Relaxed structures from a DFT study of the coincidence interface of NiAl(110) with O-terminated α-quartz SiO2(0001)

They can include metastable forms and reference structures, such as a clean host or a free molecule. Learned potentials proposed many of the starting structures, and made any amorphous part.

A slab (Al62Ni62O96Si40), relaxed in r2SCAN with the first 24 atoms held:
260
Lattice="8.5906 0 0 0 20.2483 0 0 0 29.8395" pbc="T T F"
Si 1.661 1.992 22.673
Si 5.957 4.523 22.673
Si 1.661 7.054 22.673
Si 5.957 9.585 22.673
Si 1.661 12.116 22.673
Si 5.957 14.647 22.673
Si 1.661 17.178 22.673
Si 5.957 19.709 22.673
O 1.901 0.489 23.312
O 6.196 3.02 23.312
O 1.901 5.551 23.312
O 6.196 8.082 23.312
O 1.901 10.613 23.312
O 6.196 13.144 23.312
O 1.901 15.675 23.312
O 6.196 18.206 23.312
O 5.451 0.489 23.84
O 1.155 3.02 23.84
O 5.451 5.551 23.84
O 1.155 8.082 23.84
O 5.451 10.613 23.84
O 1.155 13.144 23.84
O 5.451 15.675 23.84
O 1.155 18.206 23.84
Al 1.613 0.944 6.245
Al 7.311 0.931 6.246
Al 4.478 0.931 6.252
Al 1.609 5.019 6.341
Al 4.481 5.015 6.333
Al 7.356 5.022 6.31
Al 1.58 17.125 6.306
Al 4.466 17.113 6.324
Al 7.322 17.122 6.332
Ni 0.169 2.976 6.424
Ni 3.048 2.978 6.438
Ni 5.917 2.974 6.424
Al 1.633 9.05 6.402
Al 4.48 9.054 6.38
Al 7.318 9.054 6.399
Al 1.591 13.078 6.404
Al 4.461 13.097 6.4
Al 7.336 13.084 6.4
Ni 5.89 19.146 6.485
Ni 0.163 19.169 6.457
Ni 3.028 19.154 6.455
Ni 0.182 7.039 6.565
Ni 3.064 7.022 6.57
Ni 5.907 7.026 6.573
Ni 0.183 11.055 6.613
Ni 3.045 11.07 6.618
Ni 5.885 11.084 6.598
Ni 0.154 15.107 6.593
Ni 3.014 15.108 6.563
Ni 5.905 15.103 6.584
Ni 0.153 0.948 8.323
Al 1.606 2.987 8.329
Al 4.506 2.968 8.336
Al 7.328 2.962 8.346
Ni 5.902 0.922 8.402
Ni 3.049 0.956 8.354
Ni 5.954 4.987 8.414
Ni 3.007 17.142 8.401
Ni 0.158 17.154 8.443
Al 1.601 19.177 8.365
Al 4.431 19.155 8.381
Al 7.333 19.157 8.39
Ni 0.181 5 8.509
Ni 3.038 4.994 8.464
Al 1.63 7.013 8.474
Al 4.503 7.014 8.501
Al 7.327 7.018 8.486
Ni 0.18 9.041 8.484
Ni 3.085 9.039 8.536
Ni 5.881 9.053 8.516
Al 1.619 11.055 8.538
Al 4.477 11.083 8.538
Al 7.312 11.07 8.508
Ni 0.156 13.07 8.539
Ni 3.03 13.096 8.508
Ni 5.896 13.102 8.537
Al 1.576 15.106 8.495
Al 4.44 15.116 8.479
Al 7.342 15.117 8.525
Ni 5.892 17.137 8.46
Al 1.591 0.984 10.271
Ni 0.15 2.933 10.304
Ni 3.09 3.011 10.276
Al 4.449 0.939 10.36
Al 7.349 0.9 10.376
Ni 5.938 2.912 10.408
Al 4.579 4.961 10.367
Ni 0.164 7.026 10.435
Al 4.371 17.124 10.409
Al 1.598 17.158 10.385
Ni 5.848 19.133 10.351
Ni 0.203 19.166 10.401
Al 7.372 4.962 10.509
Ni 3.097 6.98 10.481
Al 1.649 8.999 10.477
Al 7.335 9.027 10.45
Ni 0.119 11.042 10.531
Al 1.579 13.084 10.483
Al 7.329 13.12 10.534
Al 4.461 13.154 10.534
Ni 2.952 15.106 10.511
Ni 5.876 15.169 10.473
Al 7.346 17.154 10.474
Ni 2.985 19.178 10.459
Al 1.521 4.991 10.588
Al 4.469 9.01 10.578
Ni 3.107 11.084 10.59
Ni 5.889 11.086 10.6
Ni 5.946 6.977 10.696
Ni 0.201 15.153 10.664
Ni 2.913 0.935 12.137
Ni 0.295 0.874 12.208
Ni 5.862 0.937 12.211
Ni 1.63 3.024 12.222
Ni 3.176 5.016 12.168
Ni 5.725 17.226 12.238
Ni 0.228 9.011 12.328
Ni 2.902 17.101 12.308
Ni 0.346 17.264 12.338
Ni 5.921 4.76 12.371
Ni 6.016 9.072 12.38
Ni 2.944 13.033 12.355
Ni 5.926 13.109 12.372
Ni 0.207 13.194 12.392
Al 7.26 19.133 12.412
Al 7.638 2.921 12.51
Ni 1.608 6.947 12.487
Ni 2.942 9.06 12.456
Al 1.583 11.072 12.487
Ni 4.497 15.125 12.489
Al 4.211 2.909 12.608
Al 7.224 15.237 12.616
Al 4.377 19.241 12.585
Al 7.543 6.828 12.661
Al 7.352 11.053 12.73
Al 4.442 6.94 12.793
Al 4.507 11.021 12.848
Al 1.795 15.124 13.271
Al 1.545 19.202 13.275
Al 1.722 4.829 13.937
O 3.288 14.188 13.981
O 3.236 19.114 14.116
O 0.387 0.106 14.167
O 4.746 12.076 14.315
O 7.487 11.627 14.399
O 7.148 15.845 14.397
O 7.327 2.259 14.467
O 4.482 2.739 14.457
Al 6.115 3.595 14.485
O 4.767 7.435 14.529
Al 1.169 8.403 14.517
Al 5.345 15.961 14.508
O 7.355 6.942 14.637
Al 6.535 8.571 14.59
O 0.172 4.793 14.752
O 0.936 14.937 14.789
O 2.7 9.12 15.063
Si 4.06 13.279 15.14
O 8.284 9.302 15.189
Si 8.215 1.071 15.274
O 2.817 4.687 15.301
O 4.799 17.312 15.361
Si 8.287 6.021 15.631
Si 3.965 8.318 15.629
Si 8.325 15.638 15.56
Si 3.83 18.552 15.592
Si 3.807 3.543 15.735
Si 8.155 10.91 15.661
O 5.11 14.491 15.746
O 0.961 7.065 15.996
O 5.341 9.252 16.001
O 0.898 11.707 16.019
O 0.747 1.879 16.095
O 5.354 4.229 16.111
O 7.237 0.166 16.188
O 0.164 17.041 16.232
O 4.67 19.774 16.214
O 3.216 12.745 16.385
O 2.54 18.092 16.401
O 7.564 14.725 16.656
O 3.227 2.536 16.814
O 7.511 5.478 16.913
O 3.447 7.469 16.888
O 7.255 10.692 16.982
Si 1.898 12.218 17.206
Si 6.056 14.618 17.224
Si 5.994 19.937 17.164
Si 1.389 17.365 17.276
Si 1.752 2.053 17.372
Si 1.936 7.175 17.422
Si 6.195 4.741 17.516
Si 6.045 9.761 17.494
O 5.879 13.214 17.925
O 1.887 15.969 17.906
O 6.266 18.52 17.884
O 5.598 15.947 17.986
O 1.925 0.627 18.051
O 1.85 5.742 18.068
O 6.351 8.327 18.128
O 2.169 10.91 18.096
O 1.313 13.427 18.072
O 5.684 0.877 18.186
O 6.457 3.367 18.243
O 1.335 8.424 18.197
O 1.164 3.221 18.298
O 5.373 5.849 18.296
O 5.141 10.717 18.379
O 0.925 18.429 18.363
Si 5.803 17.321 18.914
Si 1.467 14.789 18.973
Si 1.387 4.588 19.148
Si 1.518 9.796 19.097
Si 5.549 12.138 19.121
Si 1.37 19.785 19.141
Si 5.795 2.162 19.159
Si 5.706 7.208 19.165
O 4.333 2.607 19.647
O 0.06 10.213 19.612
O 0.056 15.152 19.643
O 4.399 17.717 19.597
O 0.002 0.1 19.744
O 8.567 5.053 19.737
O 4.29 7.71 19.694
O 4.209 12.63 19.796
O 6.949 17.059 19.991
O 6.834 11.982 20.054
O 2.617 14.632 20.069
O 2.579 19.525 20.145
O 2.567 4.443 20.202
O 6.832 6.931 20.243
O 2.537 9.541 20.283
O 6.807 1.919 20.351
Si 7.98 11.1 20.837
Si 8.011 16.126 20.816
Si 3.738 18.606 20.834
Si 3.705 3.496 20.888
Si 7.99 6.017 20.937
Si 3.675 8.598 20.941
Si 3.651 13.692 20.904
Si 7.981 0.988 20.967
O 4.885 4.443 21.419
O 0.587 6.972 21.418
O 0.551 12.031 21.431
O 4.857 14.591 21.436
O 0.571 17.064 21.423
O 4.896 19.568 21.406
O 0.566 1.955 21.456
O 4.854 9.535 21.455
O 7.297 10.131 21.901
O 7.286 15.214 21.905
O 3.04 17.67 21.925
O 7.354 0.003 22.044
O 3.035 2.528 21.957
O 7.345 5.075 22.035
O 3.04 7.593 21.991
O 2.973 12.783 22.012

A slab (Al60Ni60O96Si40), relaxed in r2SCAN with the first 24 atoms held:
256
Lattice="8.5906 0 0 0 20.2483 0 0 0 29.8395" pbc="T T F"
Si 1.661 1.992 22.673
Si 5.957 4.523 22.673
Si 1.661 7.054 22.673
Si 5.957 9.585 22.673
Si 1.661 12.116 22.673
Si 5.957 14.647 22.673
Si 1.661 17.178 22.673
Si 5.957 19.709 22.673
O 1.901 0.489 23.312
O 6.196 3.02 23.312
O 1.901 5.551 23.312
O 6.196 8.082 23.312
O 1.901 10.613 23.312
O 6.196 13.144 23.312
O 1.901 15.675 23.312
O 6.196 18.206 23.312
O 5.451 0.489 23.84
O 1.155 3.02 23.84
O 5.451 5.551 23.84
O 1.155 8.082 23.84
O 5.451 10.613 23.84
O 1.155 13.144 23.84
O 5.451 15.675 23.84
O 1.155 18.206 23.84
Al 1.678 5.6 6.606
Al 4.55 5.606 6.59
Al 7.428 5.603 6.552
Al 1.651 9.676 6.587
Al 4.544 9.68 6.61
Al 7.391 9.679 6.603
Al 1.688 1.545 6.704
Al 4.543 1.55 6.697
Al 7.417 1.54 6.692
Ni 0.247 7.635 6.745
Al 1.655 13.74 6.675
Al 4.52 13.736 6.692
Al 7.386 13.747 6.704
Al 1.664 17.77 6.702
Al 4.546 17.761 6.693
Al 7.378 17.766 6.721
Ni 0.254 3.571 6.828
Ni 3.103 3.579 6.839
Ni 6.015 3.58 6.793
Ni 3.1 7.643 6.764
Ni 5.98 7.653 6.755
Ni 0.219 11.707 6.83
Ni 3.063 11.698 6.804
Ni 5.984 11.712 6.808
Ni 3.099 15.741 6.887
Ni 5.959 15.738 6.932
Ni 0.211 15.763 6.92
Ni 0.236 19.782 6.916
Ni 3.131 19.783 6.92
Ni 5.957 19.782 6.927
Ni 6.047 5.643 8.631
Al 4.627 3.578 8.685
Al 7.397 3.573 8.746
Ni 0.226 5.603 8.724
Ni 3.106 5.603 8.708
Al 1.67 7.627 8.669
Al 4.56 7.654 8.657
Al 7.397 7.66 8.669
Ni 0.229 9.658 8.719
Ni 3.073 9.657 8.698
Al 1.625 11.69 8.73
Al 4.528 11.7 8.671
Ni 6.002 1.55 8.815
Al 1.665 3.582 8.763
Ni 5.975 9.677 8.762
Al 7.395 11.712 8.751
Ni 0.248 13.736 8.819
Ni 3.079 13.727 8.834
Ni 5.921 13.732 8.847
Al 1.675 15.746 8.797
Al 4.503 15.741 8.836
Ni 0.217 17.762 8.83
Ni 3.123 17.768 8.757
Al 1.69 19.814 8.81
Al 7.398 19.774 8.832
Ni 0.252 1.555 8.852
Ni 3.119 1.59 8.862
Al 7.368 15.744 8.865
Ni 5.941 17.764 8.859
Al 4.527 19.807 8.865
Ni 3.302 3.641 10.597
Al 4.681 5.621 10.551
Ni 3.164 7.603 10.62
Ni 0.199 7.661 10.622
Ni 3.078 11.656 10.591
Al 1.575 5.591 10.741
Al 7.442 5.645 10.75
Al 4.454 9.69 10.697
Ni 5.926 11.715 10.688
Al 1.716 17.804 10.704
Al 4.605 1.592 10.832
Ni 0.112 3.56 10.765
Ni 5.99 7.676 10.801
Al 1.656 9.595 10.759
Al 7.418 9.71 10.754
Ni 0.222 11.721 10.843
Al 7.409 13.727 10.775
Ni 0.305 15.716 10.847
Al 4.481 17.801 10.814
Ni 0.266 19.736 10.819
Al 7.449 1.496 10.858
Al 1.638 1.644 10.933
Al 1.69 13.717 10.859
Al 4.413 13.685 10.899
Ni 5.812 15.741 10.914
Ni 3.046 15.762 10.874
Al 7.357 17.718 10.86
Ni 5.996 19.777 10.909
Ni 3.02 19.918 10.942
Ni 6.127 3.533 10.98
Ni 3.218 5.672 12.297
Ni 1.779 3.644 12.37
Ni 5.932 5.618 12.513
Ni 5.822 9.668 12.53
Ni 1.654 7.473 12.56
Ni 4.396 11.811 12.622
Ni 5.996 13.75 12.584
Ni 2.953 17.547 12.648
Ni 0.414 17.625 12.569
Ni 3.193 1.607 12.744
Ni 3.085 9.624 12.658
Ni 0.254 9.783 12.691
Al 1.838 11.717 12.672
Ni 0.21 13.605 12.736
Ni 6.06 1.429 12.784
Al 4.507 3.75 12.781
Al 7.488 7.715 12.828
Al 7.404 15.713 12.759
Ni 5.822 17.836 12.764
Al 7.214 11.695 12.915
Al 7.496 19.603 12.886
Al 4.466 19.829 12.885
Al 4.467 7.608 12.951
Al 1.651 19.791 13.092
Al 7.825 3.723 13.157
Al 2.065 15.319 13.259
Al 1.721 5.389 14.026
O 0.175 0.075 14.104
O 7.345 2.271 14.19
O 3.974 2.823 14.203
O 3.116 19.136 14.153
O 3.474 14.685 14.341
O 8.561 4.942 14.444
Al 5.24 15.538 14.361
O 7.319 7.203 14.524
O 0.771 14.82 14.455
O 7.064 15.981 14.548
Al 1.263 8.388 14.62
Al 5.281 10.687 14.622
O 4.785 17.232 14.587
O 4.603 7.344 14.691
O 4.325 12.168 14.746
O 0.171 9.73 14.792
O 6.924 11.497 14.822
O 2.739 9.18 15.137
Si 8.108 1.185 15.183
O 2.53 4.73 15.393
Si 3.905 18.342 15.404
Si 8.02 6.131 15.469
Si 3.871 13.526 15.466
Si 8.357 15.59 15.493
Si 3.64 3.603 15.629
Si 8.144 10.876 15.731
Si 3.941 8.307 15.752
O 0.676 1.936 15.981
O 0.83 7.034 15.978
O 5.19 14.479 15.952
O 7.154 0.285 16.125
O 5.026 4.301 16.083
O 5.071 9.56 16.111
O 0.599 12.023 16.127
O 0.461 16.91 16.09
O 4.788 19.504 16.054
O 2.932 17.606 16.415
O 3.14 2.488 16.677
O 7.295 5.448 16.699
O 2.903 13.124 16.655
O 7.705 14.701 16.667
O 3.322 7.501 16.999
O 7.469 10.182 17.012
Si 5.988 19.9 17.1
Si 1.601 17.172 17.247
Si 1.698 2.038 17.269
Si 6 4.643 17.332
Si 1.657 12.301 17.349
Si 6.224 14.621 17.323
Si 1.801 7.13 17.441
Si 6.048 9.642 17.531
O 1.842 0.575 17.895
O 6.36 18.518 17.854
O 6.403 3.255 18.014
O 6.113 8.138 18.007
O 2.015 10.862 17.972
O 6.067 13.211 18.021
O 1.898 15.766 17.957
O 5.764 15.967 18.045
O 5.518 0.785 18.114
O 1.73 5.699 18.071
O 1.167 8.374 18.209
O 1.135 18.342 18.215
O 1.133 3.148 18.275
O 5.33 5.662 18.367
O 1.065 13.3 18.433
O 5.349 10.726 18.454
Si 5.858 17.375 18.936
Si 5.796 2.11 19.028
Si 1.425 19.73 19.036
Si 1.361 4.506 19.138
Si 1.458 9.753 19.063
Si 1.379 14.739 19.132
Si 5.652 7.039 19.161
Si 5.626 12.159 19.204
O 4.417 17.737 19.55
O 4.391 2.569 19.65
O 0.05 10.216 19.668
O 4.224 12.669 19.749
O 8.569 15.26 19.687
O 0.056 20.193 19.716
O 8.564 4.936 19.795
O 4.289 7.569 19.786
O 2.643 19.554 20.046
O 6.909 1.833 20.128
O 2.593 4.384 20.136
O 2.598 9.51 20.142
O 6.932 17.192 20.092
O 6.887 6.905 20.154
O 6.841 12.036 20.217
O 2.544 14.607 20.21
Si 3.744 18.616 20.801
Si 8.019 0.919 20.88
Si 3.729 3.465 20.862
Si 8.003 5.988 20.917
Si 3.69 8.584 20.922
Si 7.996 11.103 20.901
Si 3.657 13.663 20.931
Si 7.971 16.217 20.881
O 0.584 1.887 21.425
O 4.884 4.432 21.421
O 0.606 6.946 21.398
O 4.874 9.534 21.426
O 0.573 12.054 21.436
O 4.868 14.574 21.428
O 0.558 17.126 21.449
O 4.888 19.562 21.411
O 3.033 2.525 21.947
O 7.278 15.264 21.946
O 3.017 17.679 21.872
O 7.326 0.01 21.988
O 3.017 7.671 22.027
O 7.33 10.119 21.957
O 3.022 12.708 22.025
O 7.333 5.113 22.055

A slab (Al62Ni62O96Si40), relaxed in r2SCAN with the first 24 atoms held:
260
Lattice="8.5906 0 0 0 20.2483 0 0 0 29.8395" pbc="T T F"
Si 1.661 1.992 22.673
Si 5.957 4.523 22.673
Si 1.661 7.054 22.673
Si 5.957 9.585 22.673
Si 1.661 12.116 22.673
Si 5.957 14.647 22.673
Si 1.661 17.178 22.673
Si 5.957 19.709 22.673
O 1.901 0.489 23.312
O 6.196 3.02 23.312
O 1.901 5.551 23.312
O 6.196 8.082 23.312
O 1.901 10.613 23.312
O 6.196 13.144 23.312
O 1.901 15.675 23.312
O 6.196 18.206 23.312
O 5.451 0.489 23.84
O 1.155 3.02 23.84
O 5.451 5.551 23.84
O 1.155 8.082 23.84
O 5.451 10.613 23.84
O 1.155 13.144 23.84
O 5.451 15.675 23.84
O 1.155 18.206 23.84
Al 4.666 5.209 6.246
Al 1.814 5.216 6.3
Al 7.533 5.219 6.253
Al 1.802 13.312 6.343
Al 4.673 13.32 6.33
Al 4.67 1.148 6.428
Al 7.54 1.148 6.421
Al 1.819 1.155 6.435
Al 1.818 9.281 6.37
Al 4.664 9.287 6.366
Al 7.517 9.287 6.382
Al 7.53 13.311 6.354
Al 1.798 17.4 6.376
Al 4.684 17.401 6.369
Al 7.54 17.406 6.394
Ni 0.379 3.189 6.521
Ni 3.243 3.181 6.521
Ni 6.106 3.179 6.483
Ni 3.259 7.24 6.493
Ni 0.37 7.256 6.498
Ni 6.078 7.254 6.491
Ni 0.371 15.356 6.503
Ni 3.245 15.36 6.473
Ni 6.103 15.357 6.485
Ni 0.386 11.291 6.601
Ni 3.243 11.298 6.591
Ni 6.073 11.302 6.592
Ni 0.386 19.405 6.669
Ni 3.254 19.4 6.661
Ni 6.093 19.403 6.674
Ni 6.085 5.228 8.299
Al 1.809 3.187 8.443
Al 4.711 3.169 8.421
Al 7.509 3.182 8.407
Ni 0.352 5.227 8.36
Ni 3.28 5.203 8.376
Al 1.817 7.25 8.396
Al 4.674 7.255 8.44
Al 7.504 7.27 8.396
Ni 3.258 13.334 8.429
Al 1.798 15.343 8.393
Al 4.677 15.357 8.4
Al 7.536 15.354 8.403
Ni 3.254 17.362 8.449
Ni 0.386 9.284 8.501
Ni 3.253 9.262 8.527
Ni 6.056 9.274 8.535
Al 1.837 11.289 8.515
Al 4.666 11.307 8.539
Al 7.493 11.294 8.485
Ni 0.366 13.307 8.461
Ni 6.081 13.334 8.467
Ni 0.379 17.378 8.519
Ni 6.094 17.385 8.507
Ni 0.379 1.181 8.593
Ni 3.24 1.185 8.619
Ni 6.122 1.162 8.586
Al 1.829 19.425 8.576
Al 4.657 19.415 8.612
Al 7.543 19.409 8.574
Al 1.812 5.212 10.295
Al 4.747 5.225 10.341
Al 7.458 5.241 10.282
Ni 0.328 7.227 10.348
Ni 0.263 3.241 10.389
Ni 3.363 3.22 10.407
Ni 3.246 7.221 10.437
Al 1.84 13.32 10.406
Al 7.515 13.329 10.441
Ni 0.364 15.356 10.437
Ni 3.211 15.356 10.358
Ni 6.142 15.378 10.374
Al 1.856 17.395 10.441
Ni 6.141 3.166 10.522
Al 1.84 9.207 10.528
Al 7.514 9.27 10.454
Ni 0.327 11.285 10.458
Al 4.644 13.378 10.502
Al 4.643 17.389 10.492
Al 7.528 17.382 10.503
Al 4.728 1.186 10.597
Al 7.579 1.187 10.627
Ni 6.104 7.255 10.562
Al 4.63 9.26 10.579
Ni 3.305 11.297 10.622
Ni 6.073 11.311 10.644
Ni 0.402 19.403 10.602
Ni 6.153 19.443 10.643
Al 1.735 1.279 10.657
Ni 3.161 19.493 10.729
Ni 0.313 5.209 12.053
Ni 3.243 5.261 12.105
Ni 1.81 3.306 12.221
Ni 6.171 5.134 12.325
Ni 0.338 9.252 12.319
Ni 0.418 13.38 12.284
Ni 6.124 13.381 12.309
Ni 4.69 15.379 12.303
Ni 0.47 17.39 12.294
Ni 3.25 1.304 12.375
Ni 6.164 9.235 12.366
Al 1.721 11.317 12.426
Ni 3.166 13.35 12.401
Ni 3.215 17.342 12.374
Ni 6.039 17.463 12.364
Ni 6.179 1.156 12.548
Ni 1.681 7.139 12.467
Al 1.85 15.398 12.482
Al 4.643 3.329 12.646
Al 4.525 7.251 12.62
Ni 3.177 9.354 12.56
Al 7.576 11.337 12.746
Al 7.492 15.397 12.657
Al 7.623 19.357 12.716
Al 4.643 19.492 12.72
Al 7.658 7.188 12.782
Al 4.712 11.307 12.879
Al 1.802 19.463 12.99
Al 7.874 3.611 13.432
Al 1.802 5.049 13.962
O 0.296 20.052 14.009
O 7.507 2.011 14.148
O 3.344 19.043 14.063
O 4.4 2.731 14.302
Al 1.348 8.455 14.423
Al 5.715 5.71 14.52
O 4.687 7.166 14.541
O 7.615 11.532 14.487
O 2.948 13.531 14.46
Al 5.328 15.756 14.489
O 7.165 15.816 14.468
O 4.91 11.9 14.552
Al 1.18 13.295 14.552
O 3.005 9.072 14.653
O 7.25 6.668 14.807
O 0.237 4.592 14.857
Si 8.29 0.925 15.129
O 2.928 4.775 15.238
O 0.863 14.837 15.225
O 4.831 17.173 15.298
Si 4.141 13 15.41
O 0.459 9.476 15.451
Si 3.903 18.44 15.543
Si 3.909 3.567 15.579
Si 4.112 8.335 15.567
Si 8.333 5.887 15.734
Si 8.332 10.85 15.732
Si 8.246 15.727 15.729
O 5.077 14.381 15.83
O 0.901 1.7 15.887
O 5.333 4.55 15.972
O 1.007 6.921 15.96
O 0.947 12.069 15.99
O 7.302 0.124 16.135
O 5.251 9.34 16.061
O 4.773 19.67 16.116
O 0.191 17.153 16.237
O 2.625 18.047 16.396
O 3.304 2.599 16.705
O 3.374 7.596 16.799
O 3.436 12.492 16.769
O 7.432 14.96 16.876
O 7.611 5.331 17.039
O 7.372 10.622 16.997
Si 6.06 19.851 17.109
Si 1.833 2.042 17.218
Si 5.935 14.646 17.346
Si 1.439 17.397 17.28
Si 1.945 7.124 17.389
Si 6.08 9.73 17.427
Si 1.959 12.203 17.373
Si 6.165 4.724 17.471
O 6.297 18.423 17.834
O 1.862 15.986 17.936
O 2.011 0.664 17.997
O 6.236 3.261 18.037
O 1.957 5.68 18.028
O 1.883 10.762 18.019
O 5.919 13.221 18.019
O 1.156 3.207 18.103
O 6.389 8.302 18.1
O 5.352 15.926 18.099
O 5.707 0.743 18.172
O 1.378 13.421 18.201
O 5.398 5.842 18.286
O 1.253 8.252 18.271
O 5.242 10.692 18.396
O 1.017 18.481 18.359
Si 5.747 17.315 18.932
Si 1.495 14.829 19.039
Si 5.77 2.075 19.087
Si 1.425 4.514 19.059
Si 5.758 7.205 19.142
Si 1.415 9.644 19.122
Si 1.422 19.86 19.11
Si 5.571 12.094 19.163
O 4.377 17.823 19.596
O 0.033 0.155 19.682
O 4.336 2.457 19.68
O 0.04 4.985 19.714
O 4.344 7.683 19.707
O 0 10.076 19.714
O 0.08 15.153 19.705
O 4.201 12.579 19.815
O 6.909 17.02 19.987
O 2.591 4.302 20.114
O 6.844 11.969 20.119
O 2.672 14.674 20.103
O 6.872 1.978 20.223
O 6.894 6.889 20.2
O 2.564 9.513 20.209
O 2.576 19.628 20.181
Si 7.998 16.14 20.84
Si 3.711 18.671 20.85
Si 7.986 1.018 20.913
Si 3.729 3.418 20.874
Si 8.03 5.96 20.901
Si 3.696 8.587 20.917
Si 7.983 11.071 20.879
Si 3.673 13.676 20.91
O 4.888 4.394 21.406
O 0.608 6.93 21.407
O 4.863 9.541 21.445
O 0.58 12.008 21.411
O 4.893 14.568 21.416
O 0.549 17.094 21.438
O 4.871 19.608 21.438
O 0.567 1.962 21.454
O 7.295 15.23 21.942
O 3.02 17.693 21.908
O 7.316 0.033 21.969
O 3.048 2.509 21.987
O 7.346 5.048 22.005
O 3.033 7.615 21.985
O 7.32 10.146 21.988
O 2.976 12.798 22.031
